Relaxed structures: Fm-3m Rb2O(100) on R-3m NaTlO2(10-14)

2 cells of Rb2O(100) on 2 of NaTlO2(10-14), with [010] along [20-2-1]; the film is strained by +0.1% and −0.7% in the plane and +0.2% along its normal. The learned potential PET-MAD placed the film on the substrate, for up to three pairs of terminations. DFT then relaxed up to 6 Å on each side of the interface, with the rest of the substrate held and the rest of the film rigid, and the same atoms of each slab alone.

The interface (20 Na, 52 O, 24 Rb and 20 Tl atoms), relaxed in r2SCAN+rVV10:
116
Lattice="0 6.6583 0 -6.7131 0 0 0 0 57.6" pbc="T T F"
Na -5.032 4.779 6.823
Na -1.676 4.779 6.823
O -6.706 6.567 6.793
O -3.349 6.567 6.793
Tl -5.031 1.352 6.905
Tl -1.675 1.352 6.905
O -3.363 2.926 6.91
O -0.007 2.926 6.91
O -5.035 1.545 9.213
O -1.679 1.545 9.213
Tl -3.357 3.103 9.234
Tl 0 3.103 9.234
O -5.036 4.68 9.287
O -1.679 4.68 9.287
Na -3.357 6.441 9.252
Na -0.001 6.441 9.252
O -3.357 3.227 11.536
O 0 3.227 11.536
Na -5.035 1.472 11.601
Na -1.678 1.472 11.601
Tl -5.035 4.801 11.601
Tl -1.678 4.801 11.601
O -3.357 6.375 11.665
O 0 6.375 11.665
O -5.035 4.919 13.899
O -1.678 4.919 13.899
O -5.035 1.409 14.029
O -1.678 1.409 14.029
Na -3.357 3.164 13.964
Na 0 3.164 13.964
Tl -3.357 6.493 13.964
Tl 0 6.493 13.964
Tl -5.035 1.527 16.328
Tl -1.678 1.527 16.328
Na -5.035 4.856 16.328
Na -1.678 4.856 16.328
O -3.357 6.612 16.263
O 0 6.612 16.263
O -3.357 3.101 16.393
O 0 3.101 16.393
O -5.035 1.645 18.627
O -1.678 1.645 18.627
Tl -3.357 3.219 18.691
Tl 0 3.219 18.691
Na -3.357 6.548 18.691
Na 0 6.548 18.691
O -5.035 4.793 18.756
O -1.678 4.793 18.756
O -3.357 3.337 20.99
O 0 3.337 20.99
Na -5.035 1.582 21.055
Na -1.678 1.582 21.055
Tl -5.035 4.911 21.055
Tl -1.678 4.911 21.055
O -3.357 6.485 21.12
O 0 6.485 21.12
Na -3.357 3.274 23.419
Na 0 3.274 23.419
O -5.035 5.029 23.354
O -1.678 5.029 23.354
Tl -3.357 6.603 23.419
Tl 0 6.603 23.419
O -5.035 1.519 23.483
O -1.678 1.519 23.483
O -3.352 0.073 25.748
O 0.001 0.068 25.741
Tl -5.033 1.643 25.776
Tl -1.675 1.637 25.781
O -3.347 3.207 25.846
Na -5.033 4.959 25.758
Na -1.675 4.957 25.755
O -0.004 3.201 25.857
O -5.027 1.807 28.131
Tl -6.71 3.376 28.136
Tl -3.349 3.384 28.109
Na -6.707 6.606 28.07
Na -3.354 6.615 28.114
O -1.672 1.775 28.182
O -1.671 4.837 28.29
O -5.033 4.861 28.311
Rb -1.66 1.559 31.097
Rb -5.031 4.943 31.149
O -6.697 3.208 32.721
O -3.322 6.565 32.75
Rb -5.016 1.554 34.021
Rb -1.655 4.87 34.012
Rb -1.656 1.542 34.406
Rb -5.007 4.875 34.417
O -3.358 3.178 35.993
O -6.71 6.5 35.992
Rb -5.04 1.496 37.619
Rb -1.683 1.496 37.619
Rb -5.04 4.825 37.619
Rb -1.683 4.825 37.619
O -0.005 3.16 39.299
O -3.361 6.489 39.299
Rb -5.04 1.496 40.979
Rb -1.683 1.496 40.979
Rb -5.04 4.825 40.979
Rb -1.683 4.825 40.979
O -3.361 3.16 42.659
O -0.005 6.489 42.659
Rb -5.04 1.496 44.338
Rb -1.683 1.496 44.338
Rb -5.04 4.825 44.338
Rb -1.683 4.825 44.338
O -0.01 3.164 45.987
O -3.367 6.494 45.987
Rb -5.044 1.503 47.526
Rb -1.688 4.832 47.526
Rb -1.691 1.501 47.975
Rb -5.047 4.83 47.975
O -3.365 3.17 49.355
O -0.009 6.5 49.355
Rb -5.042 1.526 50.835
Rb -1.685 4.855 50.835

The strained slab of Fm-3m Rb2O(100) alone (12 O and 24 Rb atoms), relaxed in r2SCAN+rVV10:
36
Lattice="0 6.6583 0 -6.7131 0 0 0 0 33.6" pbc="T T F"
Rb -1.69 1.515 6.983
Rb -5.046 4.845 6.983
O -0.005 3.167 8.406
O -3.362 6.496 8.406
Rb -5.042 1.498 9.808
Rb -1.686 4.827 9.808
Rb -1.684 1.496 10.252
Rb -5.041 4.826 10.252
O -3.361 3.159 11.766
O -0.004 6.488 11.766
Rb -5.035 1.49 13.44
Rb -1.679 1.49 13.44
Rb -5.035 4.82 13.44
Rb -1.679 4.82 13.44
O -0.001 3.155 15.119
O -3.357 6.484 15.119
Rb -5.035 1.49 16.799
Rb -1.679 1.49 16.799
Rb -5.035 4.82 16.799
Rb -1.679 4.82 16.799
O -3.357 3.155 18.479
O -0.001 6.484 18.479
Rb -5.035 1.49 20.159
Rb -1.679 1.49 20.159
Rb -5.035 4.82 20.159
Rb -1.679 4.82 20.159
O -0.006 3.159 21.808
O -3.362 6.488 21.808
Rb -5.04 1.498 23.346
Rb -1.684 4.827 23.346
Rb -1.686 1.496 23.796
Rb -5.043 4.825 23.796
O -3.361 3.165 25.176
O -0.004 6.495 25.176
Rb -5.038 1.521 26.656
Rb -1.681 4.85 26.656
